Relaxed structures: Immm Nb3B4(001) on P3121 IrGe4(10-11)

6 cells of Nb3B4(001) on 1 of IrGe4(10-11), with [100] along [1-210]; the film is strained by −1.2% and −4.4% in the plane and +1.6% along its normal. The learned potential PET-MAD placed the film on the substrate, for up to three pairs of terminations. DFT then relaxed up to 6 Å on each side of the interface, with the rest of the substrate held and the rest of the film rigid, and the same atoms of each slab alone.

The interface (48 B, 36 Ge, 9 Ir and 36 Nb atoms), relaxed in r2SCAN+rVV10:
129
Lattice="6.2061 0 0 -3.103 9.4553 0 0 0 40.32" pbc="T T F"
Ge 0.691 6.223 6.91
Ge 3.252 8.835 6.874
Ge 4.151 1.258 6.999
Ge -0.421 8.539 7.354
Ge 3.154 6.462 8.072
Ge -1.09 4.594 8.407
Ge 1.817 3.149 8.626
Ge 0.049 1.354 8.769
Ir 4.059 2.448 9.44
Ir 1.16 5.452 9.395
Ir -2.087 8.572 9.374
Ge 3.321 0.071 9.69
Ge -0.937 6.593 10.298
Ge 1.928 7.713 10.265
Ge 3.352 4.735 10.459
Ge 0.841 0.248 11.565
Ge -0.729 2.275 11.556
Ge 2.622 2.27 11.555
Ge 0.781 4.317 11.587
Ge 0.234 9.37 12.711
Ge -1.193 6.293 12.818
Ge 2.173 7.415 12.842
Ge 3.236 4.497 13.181
Ir 4.086 2.18 13.708
Ir -1.966 8.534 13.781
Ir 0.983 5.432 13.854
Ge 0.136 3.136 14.422
Ge 5.285 0.194 14.735
Ge 1.93 1.309 14.761
Ge 0.239 7.72 14.854
Ge 3.91 3.338 15.934
Ge 2.408 5.423 15.996
Ge -0.398 5.456 16.052
Ge -2.208 7.392 16.076
Ge 0.288 2.914 17.052
Ge 1.786 9.264 17.238
Ge 2.205 0.896 17.253
Ir 4.312 2.182 18.115
Ir 1.015 5.207 18.112
Ir -2.231 8.499 18.319
Ge 0.171 7.652 18.654
Ge 2.17 3.106 18.927
Ge 2.995 6.381 19.042
Ge -1.09 4.367 19.067
Ge -0.114 1.024 19.44
Nb 1.211 5.468 21.008
Nb -1.834 8.62 21.023
Nb 1.243 8.642 21.038
Nb 4.317 2.381 21.055
Nb 1.257 2.345 21.214
Nb 4.318 5.5 21.186
B 2.801 0.744 21.918
B -0.312 7.064 21.94
B 5.89 0.749 21.951
B -0.312 3.905 21.988
B 2.783 3.942 21.99
B 2.778 7.105 21.954
B 1.242 0.741 22.848
B 4.342 0.762 22.818
B 1.235 7.079 22.816
B 1.238 3.939 22.879
B 4.344 3.914 22.87
B -1.868 7.095 22.859
Nb -0.314 2.338 23.796
Nb 2.795 2.34 23.793
Nb -0.31 5.499 23.789
Nb 2.785 5.512 23.785
Nb -0.307 8.645 23.78
Nb 2.786 8.649 23.787
B 1.239 0.762 24.706
B 4.343 0.764 24.704
B 1.236 3.922 24.717
B 4.341 3.922 24.713
B -1.864 7.079 24.709
B 1.238 7.077 24.704
B 2.79 0.765 25.666
B 5.892 0.767 25.664
B -0.313 3.921 25.665
B 2.79 3.923 25.664
B -0.313 7.075 25.663
B 2.787 7.076 25.662
Nb 1.238 2.345 26.448
Nb 4.341 2.345 26.448
Nb 1.238 5.497 26.448
Nb 4.341 5.497 26.448
Nb -1.865 8.649 26.448
Nb 1.238 8.649 26.448
Nb 2.789 0.769 28.295
Nb 5.893 0.769 28.295
Nb -0.314 3.921 28.295
Nb 2.789 3.921 28.295
Nb -0.314 7.073 28.295
Nb 2.789 7.073 28.295
B 1.237 2.346 29.055
B 4.34 2.346 29.055
B 1.237 5.498 29.055
B 4.34 5.498 29.055
B -1.866 8.65 29.055
B 1.237 8.65 29.055
B -0.317 2.345 30.012
B 2.787 2.345 30.012
B -0.317 5.497 30.012
B 2.787 5.497 30.012
B -0.317 8.649 30.012
B 2.787 8.649 30.012
Nb 1.236 0.77 30.919
Nb 4.339 0.77 30.919
Nb 1.235 3.921 30.919
Nb 4.339 3.921 30.919
Nb -1.868 7.073 30.919
Nb 1.235 7.073 30.919
B -0.316 2.344 31.842
B 2.787 2.344 31.842
B -0.316 5.496 31.842
B 2.787 5.496 31.842
B -0.316 8.648 31.842
B 2.787 8.648 31.842
B 1.236 2.342 32.792
B 4.339 2.342 32.792
B 1.236 5.494 32.792
B 4.339 5.494 32.792
B -1.867 8.646 32.792
B 1.236 8.646 32.792
Nb 2.788 0.769 33.518
Nb 5.891 0.769 33.518
Nb -0.315 3.921 33.518
Nb 2.788 3.921 33.518
Nb -0.315 7.072 33.518
Nb 2.788 7.072 33.518

The strained slab of Immm Nb3B4(001) alone (48 B and 36 Nb atoms), relaxed in r2SCAN+rVV10:
84
Lattice="6.2061 0 0 -3.103 9.4553 0 0 0 25.6" pbc="T T F"
Nb 1.209 2.29 6.599
Nb 4.312 2.29 6.599
Nb 1.209 5.442 6.6
Nb 4.311 5.442 6.599
Nb -1.894 8.594 6.599
Nb 1.208 8.593 6.599
B 2.76 0.714 7.359
B 5.863 0.714 7.359
B -0.343 3.866 7.359
B 2.76 3.866 7.359
B -0.343 7.018 7.359
B 2.76 7.018 7.359
B 1.209 0.714 8.267
B 4.312 0.714 8.267
B 1.209 3.866 8.267
B 4.312 3.866 8.267
B -1.894 7.018 8.267
B 1.209 7.018 8.267
Nb -0.343 2.29 9.218
Nb 2.76 2.29 9.218
Nb -0.343 5.442 9.218
Nb 2.76 5.442 9.218
Nb -0.343 8.594 9.218
Nb 2.76 8.594 9.218
B 1.209 0.714 10.136
B 4.312 0.714 10.136
B 1.209 3.866 10.136
B 4.312 3.866 10.136
B -1.894 7.018 10.136
B 1.209 7.018 10.136
B 2.76 0.714 11.087
B 5.863 0.714 11.087
B -0.343 3.866 11.087
B 2.76 3.866 11.087
B -0.343 7.018 11.087
B 2.76 7.018 11.087
Nb 1.209 2.29 11.877
Nb 4.312 2.29 11.877
Nb 1.209 5.442 11.877
Nb 4.312 5.442 11.877
Nb -1.894 8.594 11.877
Nb 1.209 8.594 11.877
Nb 2.761 0.714 13.724
Nb 5.864 0.714 13.724
Nb -0.342 3.866 13.724
Nb 2.761 3.866 13.724
Nb -0.342 7.018 13.724
Nb 2.761 7.018 13.724
B 1.208 2.291 14.483
B 4.311 2.291 14.483
B 1.208 5.443 14.483
B 4.311 5.443 14.483
B -1.895 8.595 14.483
B 1.208 8.595 14.483
B -0.345 2.29 15.441
B 2.758 2.29 15.441
B -0.345 5.442 15.441
B 2.758 5.442 15.441
B -0.345 8.593 15.441
B 2.758 8.593 15.441
Nb 1.207 0.714 16.348
Nb 4.31 0.714 16.348
Nb 1.207 3.866 16.348
Nb 4.31 3.866 16.348
Nb -1.896 7.018 16.348
Nb 1.207 7.018 16.348
B -0.345 2.289 17.271
B 2.758 2.289 17.271
B -0.345 5.441 17.271
B 2.758 5.441 17.271
B -0.345 8.592 17.271
B 2.758 8.592 17.271
B 1.207 2.287 18.22
B 4.31 2.287 18.22
B 1.207 5.438 18.22
B 4.31 5.438 18.22
B -1.896 8.59 18.22
B 1.207 8.59 18.22
Nb 2.759 0.714 18.947
Nb 5.862 0.714 18.947
Nb -0.344 3.865 18.947
Nb 2.759 3.865 18.947
Nb -0.344 7.017 18.947
Nb 2.759 7.017 18.947

The interface (48 B, 36 Ge, 9 Ir and 36 Nb atoms), relaxed in r2SCAN+rVV10:
129
Lattice="6.2061 0 0 -3.103 9.4553 0 0 0 40.32" pbc="T T F"
Ge 3.25 6.456 7.025
Ge -0.998 4.513 7.262
Ge 1.815 3.09 7.42
Ge -0.04 1.3 7.554
Ir 1.19 5.4 8.133
Ir -2.166 8.587 8.108
Ge 3.179 0.12 8.237
Ir 4.061 2.445 8.23
Ge 1.806 7.778 8.906
Ge -0.87 6.661 8.953
Ge 3.384 4.737 9.176
Ge 0.866 0.259 10.255
Ge 2.605 2.232 10.264
Ge -0.706 2.256 10.265
Ge 0.785 4.298 10.28
Ge 0.248 9.35 11.329
Ge -1.183 6.306 11.473
Ge 2.166 7.421 11.475
Ge 3.239 4.502 11.822
Ir 4.086 2.18 12.379
Ir 0.983 5.432 12.525
Ir -1.966 8.534 12.452
Ge 0.133 3.115 13.052
Ge 5.276 0.197 13.391
Ge 1.91 1.319 13.415
Ge 0.234 7.697 13.522
Ge 3.943 3.313 14.61
Ge -0.429 5.243 14.692
Ge 2.392 5.353 14.671
Ge -2.264 7.375 14.701
Ge 2.141 1.078 15.889
Ge 5.089 0.065 15.995
Ge 0.236 2.863 16.127
Ge 0.275 7.567 16.343
Ir 4.158 2.241 16.8
Ir 1.008 5.191 16.781
Ir -2.067 8.523 16.911
Ge 3.204 6.215 17.684
Ge 2.143 3.115 18.076
Ge -1.198 4.389 18.084
Ge 1.091 0.889 18.772
Ge -0.369 8.225 18.788
Ge 2.294 8.433 18.764
Ge 4.394 1.932 19.235
Ge 1.067 5.368 19.296
Nb 2.667 3.675 20.908
Nb 2.68 0.516 20.982
Nb 5.782 0.515 21.003
Nb -0.458 3.678 20.951
Nb -0.435 6.813 21.016
Nb 2.666 6.821 20.966
B 1.123 2.117 21.819
B 4.214 5.238 21.808
B -1.986 8.383 21.842
B 4.218 2.101 21.868
B 1.117 5.242 21.882
B 1.116 8.389 21.852
B -0.43 2.107 22.728
B 2.669 2.109 22.718
B -0.438 5.226 22.739
B 2.668 5.231 22.721
B -0.435 8.394 22.734
B 2.667 8.382 22.733
Nb 1.119 0.523 23.659
Nb 4.222 0.514 23.673
Nb 1.121 3.668 23.67
Nb 4.221 3.663 23.666
Nb -1.988 6.813 23.67
Nb 1.116 6.816 23.672
B -0.433 2.091 24.587
B 2.668 2.092 24.587
B -0.435 5.238 24.589
B 2.669 5.239 24.587
B -0.435 8.394 24.587
B 2.668 8.394 24.588
B 1.117 2.089 25.544
B 4.22 2.091 25.542
B 1.118 5.241 25.546
B 4.219 5.24 25.547
B -1.986 8.394 25.542
B 1.117 8.392 25.545
Nb 2.669 0.514 26.326
Nb 5.772 0.514 26.326
Nb -0.434 3.666 26.326
Nb 2.669 3.666 26.326
Nb -0.434 6.817 26.326
Nb 2.669 6.817 26.326
Nb 1.118 2.09 28.174
Nb 4.221 2.09 28.174
Nb 1.118 5.241 28.174
Nb 4.221 5.241 28.174
Nb -1.985 8.393 28.174
Nb 1.118 8.393 28.174
B 2.668 0.515 28.933
B 5.771 0.515 28.933
B -0.435 3.667 28.933
B 2.668 3.667 28.933
B -0.435 6.818 28.933
B 2.668 6.818 28.933
B 1.115 0.514 29.891
B 4.218 0.514 29.891
B 1.115 3.665 29.891
B 4.218 3.665 29.891
B -1.988 6.817 29.891
B 1.115 6.817 29.891
Nb -0.436 2.09 30.797
Nb 2.667 2.09 30.797
Nb -0.436 5.242 30.797
Nb 2.667 5.242 30.797
Nb -0.436 8.393 30.797
Nb 2.667 8.393 30.797
B 1.115 0.513 31.721
B 4.218 0.513 31.721
B 1.115 3.664 31.721
B 4.218 3.664 31.721
B -1.988 6.816 31.721
B 1.115 6.816 31.721
B 2.667 0.51 32.67
B 5.77 0.51 32.67
B -0.436 3.662 32.67
B 2.667 3.662 32.67
B -0.436 6.814 32.67
B 2.667 6.814 32.67
Nb 1.116 2.089 33.396
Nb 4.219 2.089 33.396
Nb 1.116 5.241 33.396
Nb 4.219 5.241 33.396
Nb -1.987 8.393 33.396
Nb 1.116 8.393 33.396
